Relaxed structures from a DFT study of Sb substituting for Si at the coincidence interface of B20 CoSi(001) with Ti-terminated TiN(111)

They can include metastable forms and reference structures, such as a clean host or a free molecule. Learned potentials proposed many of the starting structures, and made any amorphous part.

A periodic cell (Co64SbSi63), relaxed in r2SCAN:
128
Lattice="0 8.7648 8.7648 8.7648 0 8.7648 8.7648 8.7648 0" pbc="T T T"
Co 0.631 0.632 0.633
Co 5.015 5.025 0.644
Co 3.743 2.782 1.463
Co 8.124 7.214 1.551
Co 1.461 3.744 2.783
Co 6.001 3.744 2.807
Co 5.942 8.14 2.831
Co 10.305 8.113 2.825
Si 5.125 5.947 2.865
Si 9.421 10.251 2.87
Co 2.781 1.462 3.744
Sb 3.695 3.696 3.696
Co 2.805 6.002 3.745
Si 8.08 8.081 3.697
Co 7.206 10.316 3.746
Co 7.231 5.943 3.75
Co 5.024 0.644 5.016
Co 0.643 5.016 5.026
Co 9.408 5.021 5.026
Co 5.024 9.409 5.022
Co 9.39 9.392 5.033
Si 5.946 2.864 5.126
Co 5.081 5.082 5.083
Si 5.903 7.278 5.078
Si 10.272 7.256 5.069
Si 10.206 11.596 5.095
Co 8.139 2.83 5.943
Si 2.864 5.125 5.948
Si 7.277 5.078 5.904
Co 3.748 7.232 5.944
Co 8.131 7.221 5.939
Co 12.512 7.214 5.934
Si 11.642 9.436 5.901
Si 7.252 9.451 5.893
Co 8.102 11.594 5.947
Co 3.743 2.806 6.002
Co 5.942 3.749 7.233
Co 10.315 3.745 7.208
Co 1.549 8.125 7.215
Co 5.937 8.132 7.222
Co 10.314 8.125 7.215
Co 14.699 8.125 7.212
Co 5.932 12.513 7.215
Co 10.318 12.506 7.214
Si 5.077 5.904 7.279
Si 9.45 5.892 7.253
Si 5.067 10.273 7.257
Si 9.443 10.267 7.268
Si 13.839 10.262 7.274
Si 9.443 14.654 7.265
Co 7.213 1.55 8.126
Si 8.08 3.696 8.082
Co 2.829 5.943 8.141
Co 7.22 5.938 8.133
Co 11.593 5.946 8.104
Si 3.696 8.081 8.082
Si 8.081 8.081 8.082
Si 12.461 8.082 8.08
Co 2.823 10.306 8.114
Co 7.213 10.315 8.126
Co 11.588 10.314 8.135
Si 8.079 12.462 8.083
Si 12.459 12.466 8.101
Co 7.21 14.7 8.126
Si 10.25 2.869 9.423
Co 5.02 5.025 9.41
Co 9.391 5.032 9.391
Si 10.265 7.267 9.445
Si 14.653 7.264 9.445
Co 5.031 9.391 9.392
Co 9.405 9.405 9.406
Co 13.784 9.402 9.408
Si 5.9 11.642 9.436
Co 9.406 13.785 9.402
Si 5.891 7.253 9.451
Si 10.271 11.642 9.453
Si 14.65 11.641 9.453
Si 10.264 16.02 9.45
Si 11.595 5.094 10.208
Co 8.112 2.824 10.307
Si 7.255 5.068 10.274
Co 3.744 7.207 10.317
Co 8.124 7.214 10.316
Co 12.505 7.213 10.319
Si 2.868 9.422 10.252
Si 7.266 9.445 10.267
Si 16.019 9.45 10.266
Si 11.641 9.452 10.273
Co 8.133 11.589 10.315
Co 12.507 11.596 10.32
Si 7.272 13.84 10.263
Si 11.641 13.832 10.278
Si 9.435 5.901 11.643
Co 5.945 8.104 11.595
Co 10.313 8.134 11.59
Si 5.093 10.207 11.597
Si 9.451 10.273 11.643
Si 13.831 10.277 11.642
Co 10.319 12.508 11.597
Co 14.696 12.509 11.596
Si 13.831 14.649 11.644
Si 9.452 14.651 11.641
Co 7.213 5.933 12.513
Si 8.081 8.079 12.463
Si 12.465 8.1 12.461
Co 7.212 10.318 12.506
Co 11.595 10.319 12.508
Si 8.099 12.46 12.467
Si 12.462 12.463 12.463
Si 16.825 12.462 12.467
Co 11.594 14.697 12.51
Si 12.465 16.826 12.463
Si 10.261 7.273 13.841
Co 9.401 9.407 13.786
Si 10.276 11.642 13.832
Si 14.648 11.643 13.833
Co 13.785 13.786 13.787
Si 14.653 16.023 13.834
Si 11.642 13.833 14.65
Co 8.124 7.211 14.7
Si 7.263 9.444 14.654
Si 11.64 9.453 14.652
Co 12.508 11.595 14.697
Si 16.022 13.833 14.655
Si 9.449 10.265 16.021
Si 13.832 14.654 16.024
Si 12.461 12.466 16.827
Si 16.841 16.842 16.843

A periodic cell (Co72N45SbSi71Ti60), relaxed in r2SCAN with the first 54 atoms held:
249
Lattice="8.7644 0 0 -4.3822 13.1466 0 -0.7296 0.1152 23.0593" pbc="T T T"
N 1.45 0.997 18.618
N 7.294 0.954 18.637
N 2.917 3.534 18.581
N 0.014 3.611 18.566
N 5.823 3.569 18.634
N -1.472 6.168 18.585
N 1.44 6.208 18.599
N 4.365 6.162 18.616
N 4.38 0.949 18.683
N -2.945 8.817 18.679
N -0.006 8.824 18.674
N 2.901 8.774 18.662
N -1.475 11.44 18.699
N -4.361 11.509 18.673
N 1.457 11.472 18.734
Ti 2.895 5.268 19.647
Ti -1.435 2.768 19.661
Ti -1.472 7.897 19.737
Ti 2.973 10.552 19.706
Ti 0.004 0.122 19.779
Ti 2.877 0.099 19.753
Ti 4.371 2.693 19.843
Ti 1.453 2.789 19.82
Ti 5.835 5.296 19.815
Ti -0.015 5.352 19.8
Ti 4.337 7.865 19.83
Ti -2.953 10.542 19.849
Ti 1.444 7.903 19.906
Ti -0.01 10.596 19.942
Ti 1.472 13.241 19.915
Co -0.924 4.048 21.729
Co 3.558 4.154 21.725
Si 2.731 1.835 21.796
Si -1.687 6.347 21.818
Si 2.69 6.474 21.803
Si 6.923 1.785 21.872
Co -0.784 8.612 21.863
Co 3.519 8.699 21.856
Co -0.718 12.825 21.891
Co 3.406 12.785 21.879
Si -1.666 10.73 22
Si 2.469 10.727 22.034
Si 1.313 4.169 22.196
Si -3.056 12.839 22.184
Si 5.69 4.057 22.405
Si -3.041 8.518 22.393
Co 0.435 1.923 22.494
Co 0.453 6.366 22.608
Co 4.849 6.366 22.59
Si 1.326 8.508 22.609
Co 4.795 1.92 22.721
Co -3.926 10.729 22.677
Si 1.307 12.811 22.71
Co 0.402 10.696 22.89
Co -1.033 5.248 0.842
Co 3.331 5.255 0.801
Co 3.308 0.832 0.851
Co 7.76 0.873 0.942
Si -0.132 3.097 0.875
Si 4.186 3.12 0.885
Si -0.16 7.491 0.945
Si 4.247 7.511 0.929
Co -1.062 9.608 0.971
Co 3.35 9.645 1.012
Si -0.197 11.88 1.05
Si 4.251 11.863 1.02
Si 1.207 0.905 1.692
Si 1.211 5.277 1.667
Si 5.585 5.285 1.663
Si 5.571 0.916 1.775
Co 2.077 3.037 1.755
Co 6.479 3.048 1.776
Co -2.302 7.429 1.801
Co 2.092 7.425 1.806
Si -3.179 9.675 1.767
Si 1.202 9.659 1.859
Co -2.31 11.815 1.868
Co 2.089 11.821 1.902
Co -0.114 3.966 3.033
Co 4.261 3.97 3.025
Si 3.375 1.731 3.111
Si 7.779 1.738 3.135
Si -0.988 6.096 3.093
Si 3.399 6.1 3.086
Co -0.127 8.331 3.109
Co 4.269 8.344 3.1
Co -0.127 12.747 3.137
Co 4.272 12.749 3.131
Si -1 10.49 3.188
Si 3.405 10.501 3.203
Si 2.017 3.913 3.892
Si 6.405 3.916 3.9
Co 1.153 1.771 3.992
Co 5.526 1.772 3.991
Co 5.531 6.148 3.956
Co 1.149 6.151 3.96
Si -2.355 8.292 3.952
Si 2.03 8.29 3.961
Co -3.229 10.537 4.046
Si -2.372 12.681 3.985
Si 2.018 12.683 4.004
Co 1.146 10.539 4.054
Co -1.038 5.23 5.234
Co 3.335 5.229 5.221
Co 3.328 0.854 5.281
Co 7.726 0.857 5.288
Si -0.176 3.088 5.291
Si 4.201 3.088 5.272
Si -0.168 7.468 5.321
Si 4.223 7.472 5.309
Co -1.045 9.614 5.314
Co 3.344 9.612 5.313
Si -0.179 11.852 5.371
Si 4.214 11.857 5.379
Si 5.581 0.893 6.143
Co 2.059 3.027 6.141
Co 6.461 3.023 6.146
Si 1.191 5.277 6.087
Si 5.594 5.268 6.075
Si 1.18 0.894 6.162
Co -2.307 7.417 6.173
Co 2.064 7.431 6.166
Si -3.173 9.659 6.182
Si 1.202 9.667 6.182
Co -2.317 11.797 6.244
Co 2.077 11.805 6.247
Co -0.123 3.954 7.41
Co 4.277 3.954 7.376
Si 3.395 6.109 7.422
Si 3.369 1.72 7.494
Si -0.99 6.091 7.51
Co -0.111 8.331 7.469
Co 4.288 8.327 7.465
Co -0.116 12.728 7.485
Co 4.255 12.734 7.512
Si 7.769 1.72 7.588
Si -0.99 10.471 7.598
Si 3.399 10.459 7.584
Si 1.989 3.898 8.232
Co 5.55 1.768 8.338
Si 6.439 3.908 8.265
Co 5.544 6.121 8.279
Co 1.127 6.159 8.31
Si -2.324 8.243 8.346
Si 2.021 8.262 8.332
Co 1.102 1.803 8.434
Co 1.164 10.51 8.425
Si -2.379 12.661 8.369
Si 2.012 12.701 8.401
Co -3.223 10.485 8.467
Co 3.322 5.199 9.458
Co 3.3 0.851 9.602
Si 4.217 3.091 9.628
Co -1.009 5.159 9.663
Co 3.366 9.427 9.729
Co -0.987 9.504 9.732
Si 4.251 7.345 9.763
Si -0.191 11.84 9.827
Co 7.675 0.904 9.867
Si -0.115 7.364 9.958
Si -0.147 3.078 10.168
Si 5.389 5.149 10.325
Si 1.249 5.164 10.349
Sb 4.184 11.722 10.257
Si 5.386 0.975 10.489
Co 2.203 3.098 10.462
Co 6.31 3.102 10.485
Co -2.308 7.163 10.509
Co 2.121 7.269 10.51
Si 1.223 9.549 10.535
Si 1.285 1.003 10.585
Si -3.088 9.344 10.565
Co -2.197 11.755 10.639
Co 1.818 11.888 10.638
Ti 4.392 2.704 12.445
Ti 2.913 5.339 12.418
Ti 2.929 0.101 12.512
Ti -0.033 5.406 12.501
Ti 4.362 8.029 12.458
Ti -1.503 8.062 12.536
Ti -0.012 10.641 12.535
Ti 1.421 2.708 12.615
Ti 7.313 2.68 12.593
Ti 1.45 8.035 12.627
Ti 2.878 10.578 12.606
Ti -4.361 13.2 12.611
Ti 5.895 5.386 12.655
Ti -2.94 10.655 12.707
Ti 1.499 13.181 12.71
N 4.383 4.467 13.634
N 2.928 1.843 13.678
N 5.837 1.844 13.731
N -1.443 4.434 13.687
N 1.45 4.503 13.665
N -0.024 7.121 13.688
N 2.917 7.108 13.687
N 5.824 7.161 13.704
N -1.475 9.769 13.743
N -0.012 12.37 13.725
N -0.009 1.811 13.759
N 4.359 9.728 13.76
N 1.438 9.764 13.788
N 2.936 12.323 13.799
N -2.913 12.398 13.783
Ti 1.468 0.965 14.946
Ti 4.368 0.974 14.948
Ti -0.017 3.607 14.926
Ti 2.937 3.609 14.86
Ti 5.829 3.576 14.892
Ti -1.469 6.219 14.904
Ti 1.458 6.213 14.87
Ti 4.358 6.216 14.875
Ti -2.939 8.847 14.947
Ti 2.916 8.843 14.949
Ti -0.023 8.862 14.945
Ti 7.312 0.954 14.972
Ti -1.446 11.493 14.961
Ti 1.439 11.466 14.974
Ti 4.361 11.488 15.005
N 2.916 5.343 16.128
N 5.828 5.347 16.147
N -0.007 5.355 16.148
N -0.001 0.081 16.208
N 1.469 2.722 16.159
N 4.373 2.713 16.152
N 7.29 2.715 16.163
N -1.476 7.968 16.183
N 1.443 7.973 16.188
N 4.369 7.963 16.177
N -2.923 10.592 16.224
N -0.012 10.591 16.23
N 2.909 10.582 16.22
N -1.452 13.221 16.204
N 1.443 13.22 16.218
Ti 0.009 1.83 17.409
Ti 2.917 1.834 17.419
Ti 5.825 1.82 17.423
Ti 1.443 4.449 17.358
Ti 4.393 4.445 17.399
Ti -1.481 4.474 17.403
Ti -0.003 7.087 17.418
Ti 2.905 7.092 17.417
Ti 5.817 7.08 17.426
Ti -2.931 12.33 17.433
Ti -1.467 9.726 17.485
Ti 1.437 9.72 17.487
Ti 4.375 9.71 17.471
Ti 0.006 12.333 17.508
Ti 2.906 12.359 17.476

A periodic cell (Co72N45SbSi71Ti60), relaxed in r2SCAN with the first 54 atoms held:
249
Lattice="8.7644 0 0 -4.3822 13.1466 0 -0.7296 0.1152 23.0593" pbc="T T T"
N 1.45 0.997 18.618
N 7.294 0.954 18.637
N 2.917 3.534 18.581
N 0.014 3.611 18.566
N 5.823 3.569 18.634
N -1.472 6.168 18.585
N 1.44 6.208 18.599
N 4.365 6.162 18.616
N 4.38 0.949 18.683
N -2.945 8.817 18.679
N -0.006 8.824 18.674
N 2.901 8.774 18.662
N -1.475 11.44 18.699
N -4.361 11.509 18.673
N 1.457 11.472 18.734
Ti 2.895 5.268 19.647
Ti -1.435 2.768 19.661
Ti -1.472 7.897 19.737
Ti 2.973 10.552 19.706
Ti 0.004 0.122 19.779
Ti 2.877 0.099 19.753
Ti 4.371 2.693 19.843
Ti 1.453 2.789 19.82
Ti 5.835 5.296 19.815
Ti -0.015 5.352 19.8
Ti 4.337 7.865 19.83
Ti -2.953 10.542 19.849
Ti 1.444 7.903 19.906
Ti -0.01 10.596 19.942
Ti 1.472 13.241 19.915
Co -0.924 4.048 21.729
Co 3.558 4.154 21.725
Si 2.731 1.835 21.796
Si -1.687 6.347 21.818
Si 2.69 6.474 21.803
Si 6.923 1.785 21.872
Co -0.784 8.612 21.863
Co 3.519 8.699 21.856
Co -0.718 12.825 21.891
Co 3.406 12.785 21.879
Si -1.666 10.73 22
Si 2.469 10.727 22.034
Si 1.313 4.169 22.196
Si -3.056 12.839 22.184
Si 5.69 4.057 22.405
Si -3.041 8.518 22.393
Co 0.435 1.923 22.494
Co 0.453 6.366 22.608
Co 4.849 6.366 22.59
Si 1.326 8.508 22.609
Co 4.795 1.92 22.721
Co -3.926 10.729 22.677
Si 1.307 12.811 22.71
Co 0.402 10.696 22.89
Co -1.03 5.258 0.843
Co 3.334 5.264 0.802
Co 3.312 0.843 0.853
Co 7.763 0.883 0.941
Si -0.128 3.108 0.876
Si 4.191 3.13 0.886
Si -0.156 7.502 0.944
Si 4.25 7.521 0.929
Co -1.06 9.618 0.972
Co 3.352 9.655 1.012
Si -0.193 11.892 1.048
Si 4.256 11.875 1.018
Si 1.212 0.925 1.691
Si 1.215 5.294 1.669
Si 5.589 5.302 1.664
Si 5.576 0.934 1.776
Co 2.081 3.055 1.758
Co 6.482 3.066 1.777
Co -2.299 7.447 1.8
Co 2.094 7.443 1.806
Si -3.175 9.693 1.767
Si 1.207 9.677 1.86
Co -2.306 11.835 1.866
Co 2.093 11.84 1.9
Co -0.109 3.991 3.034
Co 4.267 3.994 3.025
Si 3.383 1.757 3.112
Si 7.787 1.764 3.133
Si -0.983 6.12 3.092
Si 3.405 6.125 3.085
Co -0.123 8.354 3.106
Co 4.273 8.369 3.098
Co -0.121 12.773 3.134
Co 4.281 12.775 3.127
Si -0.993 10.516 3.185
Si 3.411 10.527 3.199
Si 2.024 3.944 3.894
Si 6.412 3.947 3.902
Si -2.349 8.326 3.95
Co 1.161 1.804 3.992
Co 5.534 1.805 3.993
Co 1.152 6.184 3.961
Co 5.535 6.182 3.954
Si 2.036 8.324 3.958
Co -3.221 10.571 4.038
Co 1.15 10.573 4.047
Si -2.361 12.715 3.982
Si 2.026 12.717 3.999
Co -1.032 5.269 5.235
Co 3.339 5.269 5.219
Co 3.342 0.89 5.283
Co 7.737 0.893 5.285
Si -0.167 3.127 5.295
Si 4.21 3.126 5.274
Si -0.161 7.511 5.321
Si 4.23 7.518 5.307
Co -1.038 9.656 5.313
Co 3.348 9.658 5.312
Si -0.167 11.892 5.373
Si 4.225 11.895 5.371
Si 5.595 0.933 6.148
Co 2.071 3.069 6.147
Si 1.198 5.323 6.091
Si 5.6 5.317 6.073
Si 1.2 0.934 6.158
Co 6.47 3.068 6.157
Co -2.302 7.474 6.17
Co 2.069 7.486 6.165
Si -3.165 9.715 6.178
Si 1.208 9.719 6.18
Co -2.304 11.841 6.245
Co 2.085 11.847 6.235
Co -0.119 4.006 7.409
Co 4.273 4.008 7.37
Si 3.397 6.168 7.411
Si 3.392 1.755 7.502
Si -0.982 6.152 7.498
Co -0.107 8.394 7.47
Co 4.29 8.403 7.458
Co -4.479 12.774 7.499
Co -0.086 12.768 7.495
Si 7.789 1.745 7.565
Si -0.98 10.535 7.607
Si 3.416 10.549 7.599
Si 2.006 3.953 8.236
Si 6.415 3.981 8.272
Co 1.136 6.236 8.305
Co 5.538 6.199 8.263
Si -2.319 8.325 8.342
Si 2.039 8.354 8.32
Co 1.144 1.819 8.425
Co 5.578 1.805 8.351
Co 1.165 10.58 8.428
Si -2.37 12.693 8.385
Si 2.058 12.711 8.392
Co -3.23 10.572 8.473
Co 3.315 5.279 9.45
Co 3.358 0.863 9.615
Si 4.212 3.15 9.604
Co -1.053 5.316 9.655
Si 4.259 7.474 9.711
Co -0.987 9.591 9.747
Co 3.389 9.605 9.716
Co 7.747 0.762 9.824
Si -0.113 7.47 9.941
Si -0.137 11.877 9.941
Si 4.252 11.745 10.176
Sb -0.174 3.11 10.279
Si 5.35 5.27 10.327
Si 1.299 5.356 10.384
Si 5.47 1 10.484
Co 2.26 3.131 10.486
Co 6.198 3.197 10.513
Co -2.335 7.278 10.49
Co 2.171 7.414 10.47
Si -3.149 9.477 10.543
Si 1.246 9.609 10.527
Si 1.341 0.868 10.561
Co -2.261 11.765 10.626
Co 2.002 11.884 10.628
Ti 4.385 2.684 12.442
Ti 2.909 5.325 12.429
Ti 4.371 8.018 12.445
Ti 2.919 0.074 12.537
Ti -0.03 5.366 12.534
Ti -1.504 8.052 12.529
Ti -0.009 10.628 12.538
Ti -4.39 13.137 12.535
Ti 1.433 2.652 12.636
Ti 1.443 8.029 12.613
Ti 2.91 10.576 12.56
Ti 7.277 2.644 12.663
Ti 5.898 5.359 12.655
Ti -2.943 10.656 12.71
Ti 1.487 13.155 12.702
N 4.379 4.447 13.633
N 2.929 1.816 13.694
N -1.445 4.413 13.708
N 1.448 4.473 13.671
N -0.026 7.099 13.68
N 2.914 7.096 13.671
N 5.825 7.143 13.696
N -1.476 9.756 13.738
N -0.013 12.349 13.735
N -0.015 1.776 13.759
N 5.814 1.808 13.752
N 4.361 9.711 13.754
N 1.453 9.755 13.772
N 2.93 12.306 13.794
N -2.923 12.386 13.779
Ti 1.451 0.943 14.946
Ti -0.02 3.597 14.943
Ti 2.931 3.592 14.866
Ti 5.82 3.564 14.906
Ti -1.473 6.209 14.909
Ti 1.461 6.204 14.87
Ti 4.356 6.207 14.871
Ti -2.936 8.835 14.941
Ti -0.023 8.842 14.934
Ti 2.917 8.829 14.935
Ti 7.31 0.932 14.975
Ti 4.366 0.956 14.954
Ti 1.438 11.445 14.966
Ti -1.443 11.473 14.966
Ti 4.361 11.475 14.994
N 2.916 5.336 16.128
N 5.825 5.339 16.148
N 1.467 2.709 16.162
N 4.369 2.701 16.159
N 7.288 2.701 16.169
N -0.008 5.349 16.151
N -1.476 7.962 16.182
N 1.444 7.966 16.182
N 4.369 7.956 16.173
N -2.925 10.583 16.221
N -0.011 10.581 16.227
N 2.909 10.571 16.214
N -4.387 13.213 16.211
N -1.458 13.209 16.207
N 1.441 13.206 16.22
Ti 0.009 1.825 17.411
Ti 2.915 1.83 17.422
Ti 5.824 1.814 17.427
Ti 1.443 4.445 17.358
Ti 4.391 4.443 17.4
Ti -1.482 4.47 17.407
Ti -0.003 7.082 17.416
Ti 2.905 7.089 17.416
Ti 5.817 7.077 17.424
Ti -2.932 12.323 17.433
Ti -1.467 9.722 17.484
Ti 1.436 9.716 17.484
Ti 4.374 9.705 17.468
Ti 0.005 12.328 17.51
Ti 2.905 12.353 17.474

A periodic cell (Co72N45SbSi71Ti60), relaxed in r2SCAN with the first 54 atoms held:
249
Lattice="8.7644 0 0 -4.3822 13.1466 0 -0.7296 0.1152 23.0593" pbc="T T T"
N 1.45 0.997 18.618
N 7.294 0.954 18.637
N 2.917 3.534 18.581
N 0.014 3.611 18.566
N 5.823 3.569 18.634
N -1.472 6.168 18.585
N 1.44 6.208 18.599
N 4.365 6.162 18.616
N 4.38 0.949 18.683
N -2.945 8.817 18.679
N -0.006 8.824 18.674
N 2.901 8.774 18.662
N -1.475 11.44 18.699
N -4.361 11.509 18.673
N 1.457 11.472 18.734
Ti 2.895 5.268 19.647
Ti -1.435 2.768 19.661
Ti -1.472 7.897 19.737
Ti 2.973 10.552 19.706
Ti 0.004 0.122 19.779
Ti 2.877 0.099 19.753
Ti 4.371 2.693 19.843
Ti 1.453 2.789 19.82
Ti 5.835 5.296 19.815
Ti -0.015 5.352 19.8
Ti 4.337 7.865 19.83
Ti -2.953 10.542 19.849
Ti 1.444 7.903 19.906
Ti -0.01 10.596 19.942
Ti 1.472 13.241 19.915
Co -0.924 4.048 21.729
Co 3.558 4.154 21.725
Si 2.731 1.835 21.796
Si -1.687 6.347 21.818
Si 2.69 6.474 21.803
Si 6.923 1.785 21.872
Co -0.784 8.612 21.863
Co 3.519 8.699 21.856
Co -0.718 12.825 21.891
Co 3.406 12.785 21.879
Si -1.666 10.73 22
Si 2.469 10.727 22.034
Si 1.313 4.169 22.196
Si -3.056 12.839 22.184
Si 5.69 4.057 22.405
Si -3.041 8.518 22.393
Co 0.435 1.923 22.494
Co 0.453 6.366 22.608
Co 4.849 6.366 22.59
Si 1.326 8.508 22.609
Co 4.795 1.92 22.721
Co -3.926 10.729 22.677
Si 1.307 12.811 22.71
Co 0.402 10.696 22.89
Co -1.03 5.253 0.843
Co 3.334 5.26 0.802
Co 3.311 0.837 0.851
Co 7.763 0.877 0.941
Si -0.129 3.103 0.875
Si 4.19 3.126 0.885
Si -0.157 7.496 0.946
Si 4.249 7.516 0.93
Co -1.06 9.612 0.972
Co 3.352 9.649 1.012
Si -0.194 11.885 1.049
Si 4.255 11.868 1.018
Si 1.211 0.914 1.69
Si 1.215 5.286 1.668
Si 5.589 5.294 1.664
Si 5.575 0.924 1.774
Co 2.081 3.046 1.756
Co 6.483 3.057 1.776
Co -2.299 7.437 1.804
Co 2.095 7.433 1.808
Si -3.176 9.683 1.768
Si 1.206 9.667 1.86
Co -2.306 11.824 1.867
Co 2.093 11.829 1.9
Co -0.108 3.979 3.032
Co 4.267 3.982 3.025
Si 3.382 1.743 3.11
Si 7.786 1.75 3.132
Si -0.982 6.108 3.094
Si 3.405 6.113 3.088
Co -0.123 8.342 3.11
Co 4.274 8.356 3.102
Co -0.121 12.758 3.135
Co 4.28 12.761 3.127
Si -0.994 10.502 3.187
Si 3.41 10.513 3.201
Si 2.025 3.928 3.893
Si 6.412 3.931 3.9
Co 1.161 1.785 3.988
Co 5.533 1.787 3.988
Co 1.154 6.166 3.964
Co 5.538 6.165 3.96
Si -2.349 8.309 3.956
Si 2.035 8.306 3.963
Co -3.222 10.554 4.042
Si -2.363 12.697 3.983
Si 2.025 12.699 3.999
Co 1.15 10.555 4.052
Co -1.029 5.247 5.235
Co 3.343 5.247 5.222
Co 3.34 0.869 5.279
Co 7.737 0.873 5.283
Si -0.165 3.105 5.287
Si 4.212 3.104 5.27
Si -0.16 7.489 5.328
Si 4.23 7.495 5.31
Co -1.041 9.637 5.316
Co 3.346 9.638 5.313
Si -0.17 11.872 5.374
Si 4.223 11.878 5.375
Si 5.593 0.908 6.14
Co 2.073 3.041 6.139
Co 6.471 3.039 6.142
Si 1.203 5.296 6.093
Si 5.604 5.291 6.077
Si 1.194 0.912 6.156
Co -2.297 7.447 6.182
Co 2.071 7.455 6.172
Si -3.168 9.694 6.181
Si 1.207 9.693 6.186
Co -2.308 11.823 6.246
Co 2.083 11.828 6.237
Co -0.108 3.968 7.404
Co 4.289 3.969 7.375
Si 3.401 6.127 7.422
Si 3.387 1.728 7.498
Si -0.979 6.099 7.503
Co -0.109 8.368 7.469
Co 4.282 8.371 7.457
Co -0.088 12.747 7.495
Co 4.275 12.76 7.512
Si 7.79 1.741 7.581
Si -0.98 10.515 7.602
Si 3.409 10.527 7.593
Si 2.003 3.901 8.229
Co 5.576 1.773 8.334
Si 6.443 3.918 8.256
Co 5.551 6.145 8.275
Co 1.149 6.168 8.321
Si -2.349 8.311 8.348
Si 2.052 8.31 8.326
Co 1.127 1.807 8.424
Co 1.17 10.565 8.429
Si -2.381 12.682 8.386
Si 2.066 12.709 8.397
Co -3.244 10.562 8.472
Co 3.33 5.199 9.449
Co 3.34 0.844 9.614
Si 4.239 3.091 9.625
Co -1.02 5.114 9.671
Si 4.236 7.429 9.69
Co 3.377 9.58 9.708
Co 7.749 0.854 9.836
Co -1.038 9.664 9.758
Si -0.147 11.882 9.937
Si 4.239 11.775 10.137
Si -0.129 3.043 10.185
Sb -0.147 7.404 10.192
Si 5.373 5.168 10.327
Si 1.298 5.095 10.378
Si 1.277 0.922 10.549
Si 5.462 0.986 10.475
Co 2.227 3.044 10.454
Co 6.325 3.113 10.477
Co -2.493 7.229 10.515
Co 2.244 7.283 10.506
Si 1.304 9.712 10.547
Si -3.197 9.476 10.552
Co -2.292 11.781 10.629
Co 2.014 11.923 10.626
Ti 4.39 2.688 12.435
Ti 2.909 5.335 12.433
Ti 2.909 0.091 12.513
Ti -0.019 5.387 12.539
Ti 4.358 8.02 12.461
Ti -0.014 10.632 12.542
Ti -4.395 13.143 12.532
Ti 1.413 2.683 12.595
Ti 7.311 2.666 12.584
Ti 1.438 8.04 12.625
Ti -1.521 8.056 12.599
Ti 2.912 10.585 12.576
Ti 5.891 5.372 12.662
Ti -2.944 10.663 12.712
Ti 1.487 13.169 12.701
N 4.381 4.452 13.635
N -0.014 1.784 13.738
N 2.921 1.833 13.671
N 5.833 1.828 13.724
N -1.443 4.42 13.689
N 1.452 4.484 13.671
N -0.027 7.112 13.727
N 2.909 7.103 13.688
N 5.814 7.147 13.723
N -0.017 12.361 13.726
N 4.36 9.72 13.764
N -1.48 9.768 13.753
N 1.449 9.765 13.783
N 2.928 12.315 13.793
N -2.925 12.395 13.774
Ti 1.457 0.956 14.932
Ti 4.365 0.965 14.944
Ti -0.018 3.598 14.928
Ti 2.932 3.595 14.855
Ti 5.829 3.562 14.891
Ti -1.477 6.207 14.92
Ti 1.459 6.21 14.881
Ti 4.355 6.212 14.88
Ti 2.916 8.837 14.944
Ti -0.023 8.852 14.95
Ti 7.309 0.943 14.957
Ti -2.943 8.847 14.957
Ti -1.445 11.484 14.963
Ti 1.437 11.458 14.97
Ti 4.359 11.485 14.995
N 2.914 5.336 16.131
N 1.466 2.713 16.155
N 4.371 2.705 16.15
N 7.289 2.705 16.159
N -0.008 5.347 16.151
N 5.824 5.338 16.151
N -1.477 7.965 16.191
N 1.444 7.971 16.19
N 4.366 7.959 16.181
N -2.926 10.592 16.224
N -0.013 10.59 16.23
N 2.908 10.581 16.217
N -4.387 13.224 16.203
N -1.457 13.218 16.2
N 1.442 13.216 16.214
Ti 0.007 1.826 17.405
Ti 2.915 1.832 17.418
Ti 5.824 1.816 17.422
Ti 1.443 4.444 17.358
Ti 4.391 4.443 17.398
Ti -1.481 4.469 17.405
Ti -0.003 7.084 17.421
Ti 2.905 7.092 17.422
Ti 5.816 7.079 17.431
Ti -2.932 12.329 17.431
Ti -1.467 9.726 17.488
Ti 1.436 9.72 17.487
Ti 4.373 9.71 17.471
Ti 0.005 12.332 17.507
Ti 2.905 12.358 17.474
